Relaxed structures: Cc Cu2GeS3(010) on R-3m KErS2(10-11)

3 cells of Cu2GeS3(010) on 4 of KErS2(10-11), with [101] along [01-1-1]; the film is strained by +2.6% and −2.1% in the plane and +0.2% along its normal. The learned potential PET-MAD placed the film on the substrate, for up to three pairs of terminations. DFT then relaxed up to 6 Å on each side of the interface, with the rest of the substrate held and the rest of the film rigid, and the same atoms of each slab alone.

The interface (48 Cu, 24 Er, 24 Ge, 24 K and 120 S atoms), relaxed in r2SCAN+rVV10:
240
Lattice="-1.9898 7.3561 0 -13.9284 -7.3561 0 0 0 56" pbc="T T F"
K -11.963 -3.035 6.623
K -5.994 4.321 6.623
S -9.977 -0.916 7.515
S -2.018 -0.916 7.515
S -13.899 -0.847 7.464
S -5.94 -0.847 7.464
Er -13.943 -6.918 8.552
Er -7.973 0.438 8.552
Er -11.925 0.506 8.595
Er -3.966 0.506 8.595
S -11.957 -5.05 9.274
S -9.931 2.246 9.335
S -1.972 2.246 9.335
S -5.988 2.306 9.274
K -13.967 -2.777 10.037
K -6.008 -2.777 10.037
K -9.91 -2.795 10.06
K -3.941 4.561 10.06
S -7.948 -0.471 11.041
S -1.979 6.885 11.041
S -11.949 -0.472 11.05
S -3.99 -0.472 11.05
Er -11.941 -6.088 11.874
Er -9.945 1.25 11.88
Er -1.986 1.25 11.88
Er -5.971 1.268 11.874
S -13.928 -4.47 12.818
S -9.949 -4.47 12.818
S -7.959 2.886 12.818
S -3.979 2.886 12.818
K -11.939 -2.153 13.614
K -7.959 -2.153 13.614
K -5.969 5.203 13.614
K -1.99 5.203 13.614
S -13.928 0.165 14.411
S -9.949 0.165 14.411
S -5.969 0.165 14.411
S -1.99 0.165 14.411
Er -13.928 -5.562 15.316
Er -11.939 1.794 15.316
Er -7.959 1.794 15.316
Er -3.979 1.794 15.316
S -11.939 -3.932 16.222
S -7.959 -3.932 16.222
S -5.969 3.424 16.222
S -1.99 3.424 16.222
K -13.928 -1.615 17.018
K -9.949 -1.615 17.018
K -5.969 -1.615 17.018
K -3.979 5.741 17.018
S -13.928 -6.653 17.815
S -11.939 0.703 17.815
S -7.959 0.703 17.815
S -3.979 0.703 17.815
Er -11.939 -5.024 18.72
Er -9.949 2.332 18.72
Er -5.969 2.333 18.72
Er -1.99 2.333 18.72
S -13.928 -3.394 19.626
S -9.949 -3.394 19.626
S -7.959 3.962 19.626
S -3.979 3.962 19.626
K -11.939 -1.076 20.422
K -7.959 -1.076 20.422
K -3.979 -1.076 20.422
K -1.99 6.28 20.422
S -11.939 -6.115 21.219
S -9.949 1.241 21.219
S -5.969 1.241 21.219
S -1.99 1.241 21.219
Er -7.941 2.838 22.048
Er -3.961 2.871 22.123
Er -9.984 -4.515 22.161
Er -13.937 -4.449 22.239
S -7.983 -2.872 22.893
S -5.955 4.517 22.864
S -2.022 4.52 23.089
S -11.925 -2.865 23.292
K -5.916 -0.515 23.652
K -9.889 -0.565 23.82
K -14.018 -0.394 23.946
K -1.935 -0.377 23.951
S -7.879 1.646 24.526
S -11.949 1.774 24.655
S -4.048 1.822 24.664
S -13.977 -5.37 24.857
Er -7.753 -4.02 25.23
Er -6.085 3.57 25.287
Er -2.237 3.54 25.635
Er -11.95 -3.957 25.825
S -6.045 -2.295 25.924
S -4.296 5.161 26.244
S -14.278 -2.073 26.403
S -9.481 -3.033 26.904
K -4.879 0.059 27.227
K -10.451 -0.041 27.254
S -13.167 0.871 28.322
S -8.402 2.601 28.288
Ge -13.838 -1.322 28.497
S -3.117 3.48 28.455
S -12.035 -2.653 28.553
S -2.074 0.066 28.581
Cu -4.624 5.199 28.559
Ge -8.034 -3.162 28.689
S -7.269 -1.08 28.809
Cu -12.397 -4.795 29.055
Cu -8.536 0.694 29.401
Ge -3.201 1.599 29.649
Cu -7.051 2.693 30.24
Cu -12.052 1.433 30.257
S -6.137 4.804 30.319
S -15.077 -1.555 30.351
S -5.274 1.184 30.367
Cu -1.882 3.62 30.407
S -9.184 -3.82 30.468
Cu -10.857 -2.305 30.465
Cu -5.804 -1.04 30.538
Cu -0.78 -0.034 30.468
S -14.033 -5.176 30.551
S -10.312 -0.093 30.582
Cu -3.908 1.297 32.223
Ge -5.007 5.171 32.216
Ge -12.87 -4.613 32.331
Cu -7.874 -3.547 32.304
S -12.117 -2.55 32.341
Cu -13.893 -1.088 32.258
S -2.144 -0.156 32.322
Ge -8.947 0.305 32.285
S -13.19 1.11 32.319
S -8.099 2.354 32.277
S -3.253 3.581 32.346
S -7.202 -1.348 32.354
S -14.166 -5.028 34.179
S -9.119 -3.804 34.201
Cu -10.882 -2.336 34.207
S -15.089 -1.352 34.201
Ge -5.938 -0.956 34.23
S -10.187 -0.124 34.179
Cu -0.934 0.117 34.207
S -5.14 1.1 34.201
Ge -11.908 1.496 34.23
Cu -6.903 2.568 34.207
Ge -1.959 3.948 34.23
S -6.207 4.78 34.179
Cu -12.832 -4.764 36.029
S -7.159 -1.371 36.021
Cu -8.852 0.14 36.029
S -13.128 1.081 36.021
S -3.179 3.533 36.021
Cu -4.873 5.044 36.029
Cu -7.86 -3.541 36.078
S -12.13 -2.595 36.089
Cu -13.829 -1.089 36.078
S -2.181 -0.143 36.089
Cu -3.88 1.363 36.078
S -8.15 2.309 36.089
S -14.095 -5.03 37.906
S -9.191 -3.801 37.932
Ge -10.913 -2.183 37.882
S -15.16 -1.349 37.932
Cu -5.904 -1.106 37.899
S -10.115 -0.126 37.906
Ge -0.964 0.269 37.882
S -5.211 1.103 37.932
Cu -11.874 1.346 37.899
Ge -6.933 2.721 37.882
Cu -1.925 3.798 37.899
S -6.136 4.778 37.906
Cu -12.872 -4.787 39.806
Ge -7.928 -3.408 39.829
S -12.177 -2.576 39.778
S -7.13 -1.352 39.8
Ge -13.897 -0.956 39.829
S -2.228 -0.124 39.778
Cu -8.893 0.117 39.806
S -13.099 1.1 39.8
Ge -3.949 1.496 39.829
S -8.197 2.328 39.778
S -3.15 3.552 39.8
Cu -4.913 5.021 39.806
S -9.149 -3.823 41.62
Cu -10.842 -2.312 41.628
S -15.118 -1.371 41.62
Cu -0.893 0.14 41.628
S -5.169 1.081 41.62
Cu -6.862 2.592 41.628
S -14.12 -5.047 41.688
Cu -5.87 -1.088 41.678
S -10.14 -0.143 41.688
Cu -11.839 1.363 41.678
Cu -1.89 3.816 41.678
S -6.161 4.761 41.688
Ge -12.902 -4.635 43.481
Cu -7.894 -3.558 43.498
S -12.105 -2.578 43.505
S -7.201 -1.349 43.531
Cu -13.863 -1.106 43.498
S -2.156 -0.126 43.505
Ge -8.923 0.269 43.481
S -13.17 1.103 43.531
Cu -3.915 1.346 43.498
S -8.125 2.326 43.505
S -3.222 3.555 43.531
Ge -4.943 5.173 43.481
S -14.165 -5.02 45.383
S -9.097 -3.816 45.405
Cu -10.864 -2.347 45.399
S -15.067 -1.364 45.405
Ge -5.952 -0.958 45.43
S -10.185 -0.116 45.383
Cu -0.915 0.105 45.399
S -5.118 1.088 45.405
Ge -11.922 1.494 45.43
Cu -6.885 2.557 45.399
Ge -1.973 3.947 45.43
S -6.206 4.788 45.383
S -7.161 -1.378 47.217
S -13.13 1.074 47.217
S -3.181 3.526 47.217
Cu -12.873 -4.755 47.287
S -12.127 -2.573 47.307
S -2.178 -0.121 47.307
Cu -8.894 0.149 47.287
S -8.148 2.331 47.307
Cu -4.914 5.054 47.287
Cu -7.938 -3.561 47.368
Cu -13.907 -1.109 47.368
Cu -3.958 1.343 47.368
Cu -5.438 -0.907 48.587
Cu -11.407 1.545 48.587
Cu -1.458 3.997 48.587
Ge -10.483 -2.176 48.691
Ge -0.535 0.276 48.691
Ge -6.504 2.728 48.691
S -14.028 -5.037 49.272
S -10.049 -0.133 49.272
S -6.069 4.771 49.272
S -9.108 -3.714 49.357
S -15.077 -1.262 49.357
S -5.128 1.19 49.357

The strained slab of Cc Cu2GeS3(010) alone (48 Cu, 24 Ge and 72 S atoms), relaxed in r2SCAN+rVV10:
144
Lattice="-1.9898 7.3561 0 -13.9284 -7.3561 0 0 0 34.56" pbc="T T F"
S -12.077 -2.472 6.793
S -2.128 -0.02 6.793
S -8.097 2.433 6.792
S -7.071 -1.31 6.854
S -13.04 1.142 6.854
S -3.091 3.594 6.854
Cu -12.408 -4.557 7.523
Ge -7.472 -3.363 7.484
Ge -13.441 -0.911 7.484
Cu -8.429 0.347 7.523
Ge -3.492 1.541 7.484
Cu -4.449 5.251 7.523
S -9.15 -3.78 8.834
Cu -10.904 -2.299 8.757
S -15.12 -1.328 8.834
Cu -5.892 -1.066 8.806
Cu -0.955 0.153 8.757
S -5.171 1.124 8.834
Cu -11.862 1.386 8.806
Cu -6.924 2.605 8.757
Cu -1.913 3.838 8.806
S -14.118 -5.031 8.915
S -10.138 -0.127 8.915
S -6.159 4.777 8.915
Ge -12.911 -4.6 10.708
Cu -7.876 -3.539 10.726
S -12.079 -2.553 10.723
S -7.198 -1.313 10.743
Cu -13.845 -1.087 10.726
S -2.13 -0.101 10.723
Ge -8.932 0.304 10.708
S -13.167 1.139 10.743
Cu -3.897 1.365 10.726
S -8.1 2.351 10.723
S -3.219 3.591 10.743
Ge -4.952 5.208 10.708
S -14.163 -5.003 12.603
S -9.116 -3.779 12.625
Cu -10.879 -2.311 12.631
S -15.086 -1.327 12.625
S -10.184 -0.099 12.603
Cu -0.931 0.141 12.631
S -5.137 1.125 12.625
Cu -6.9 2.593 12.631
S -6.204 4.805 12.603
Ge -5.935 -0.931 12.654
Ge -11.905 1.521 12.654
Ge -1.956 3.973 12.654
S -7.156 -1.346 14.445
S -13.125 1.106 14.445
S -3.176 3.558 14.445
Cu -12.829 -4.739 14.453
Cu -7.857 -3.516 14.503
S -12.127 -2.57 14.513
Cu -13.826 -1.064 14.503
S -2.178 -0.118 14.513
Cu -8.849 0.165 14.453
Cu -3.877 1.388 14.503
S -8.147 2.334 14.513
Cu -4.87 5.069 14.453
S -14.092 -5.005 16.33
Ge -10.91 -2.158 16.306
Cu -5.901 -1.081 16.323
S -10.112 -0.101 16.33
Ge -0.961 0.294 16.306
Cu -11.871 1.371 16.323
Ge -6.93 2.746 16.306
Cu -1.922 3.823 16.323
S -6.133 4.803 16.33
S -9.188 -3.776 16.356
S -15.157 -1.324 16.356
S -5.208 1.128 16.356
Cu -12.869 -4.763 18.23
S -12.174 -2.551 18.202
S -7.127 -1.327 18.224
S -2.225 -0.099 18.202
Cu -8.89 0.141 18.23
S -13.096 1.125 18.224
S -8.194 2.353 18.202
S -3.147 3.577 18.224
Cu -4.91 5.045 18.23
Ge -7.925 -3.383 18.253
Ge -13.894 -0.931 18.253
Ge -3.946 1.521 18.253
S -9.146 -3.798 20.045
S -15.115 -1.346 20.045
S -5.166 1.106 20.045
S -14.117 -5.022 20.112
Cu -10.839 -2.287 20.052
Cu -5.867 -1.064 20.102
S -10.137 -0.118 20.112
Cu -0.89 0.165 20.052
Cu -11.836 1.388 20.102
Cu -6.859 2.617 20.052
Cu -1.887 3.84 20.102
S -6.158 4.786 20.112
Ge -12.899 -4.61 21.906
Cu -7.891 -3.533 21.922
S -12.102 -2.553 21.929
Cu -13.86 -1.081 21.922
S -2.153 -0.101 21.929
Ge -8.92 0.294 21.906
Cu -3.912 1.371 21.922
S -8.122 2.351 21.929
Ge -4.94 5.198 21.906
S -7.198 -1.324 21.955
S -13.167 1.128 21.955
S -3.219 3.58 21.955
S -14.162 -4.995 23.807
S -9.094 -3.791 23.829
Cu -10.861 -2.322 23.823
S -15.064 -1.339 23.829
S -10.182 -0.091 23.807
Cu -0.912 0.13 23.823
S -5.115 1.113 23.829
Cu -6.882 2.582 23.823
S -6.203 4.813 23.807
Ge -5.949 -0.933 23.854
Ge -11.919 1.519 23.854
Ge -1.97 3.971 23.854
S -7.158 -1.353 25.641
S -13.127 1.098 25.641
S -3.178 3.55 25.641
Cu -12.87 -4.73 25.711
S -12.124 -2.548 25.731
S -2.175 -0.096 25.731
Cu -8.891 0.174 25.711
S -8.145 2.356 25.731
Cu -4.911 5.079 25.711
Cu -7.935 -3.536 25.792
Cu -13.904 -1.084 25.792
Cu -3.955 1.368 25.792
Cu -5.435 -0.882 27.012
Cu -11.404 1.57 27.012
Cu -1.455 4.022 27.012
Ge -10.481 -2.151 27.115
Ge -0.532 0.301 27.115
Ge -6.501 2.753 27.115
S -14.025 -5.012 27.696
S -10.046 -0.108 27.696
S -6.066 4.796 27.696
S -9.105 -3.689 27.781
S -15.074 -1.237 27.781
S -5.125 1.215 27.781
